Relaxed structures from a DFT study of gaseous SiMe3(SMe); name: (methanethiolato)trimethylsilane

They can include metastable forms and fragments. An ion may have rearranged or come apart. Learned potentials proposed many of the starting structures.

The neutral form of SiMe3(SMe) (4 C, 12 H, 1 S and 1 Si atoms, singlet), relaxed in ωB97X-D3(BJ):
18
pbc="F F F"
Si 0.43 -0.146 -0.185
C 1.904 -1.061 -0.874
H 2.721 -0.357 -1.103
H 2.282 -1.801 -0.152
H 1.641 -1.591 -1.803
C 0.874 0.735 1.403
H 1.65 1.495 1.214
H 1.26 0.025 2.151
H 0.003 1.25 1.838
C -0.223 1.095 -1.422
H -0.496 0.6 -2.367
H -1.114 1.617 -1.04
H 0.542 1.858 -1.639
C -2.39 -0.657 0.844
S -1.031 -1.663 0.189
H -3.219 -1.339 1.079
H -2.74 0.075 0.103
H -2.095 -0.137 1.766

The cation of SiMe3(SMe) (4 C, 12 H, 1 S and 1 Si atoms, charge +1, doublet), relaxed in ωB97X-D3(BJ):
18
pbc="F F F"
Si 0.288 -0.505 -0.159
C -1.398 -1.255 -0.298
H -1.343 -2.272 0.129
H -1.725 -1.356 -1.344
H -2.163 -0.704 0.268
C 0.821 -0.072 1.559
H 0.035 0.437 2.135
H 1.737 0.538 1.571
H 1.051 -1.016 2.083
C 1.583 -1.262 -1.232
H 1.797 -2.279 -0.864
H 1.25 -1.351 -2.278
H 2.526 -0.694 -1.205
C -0.982 2.425 0.012
S -0.008 1.521 -1.166
H -0.29 2.777 0.798
H -1.74 1.777 0.476
H -1.438 3.291 -0.485
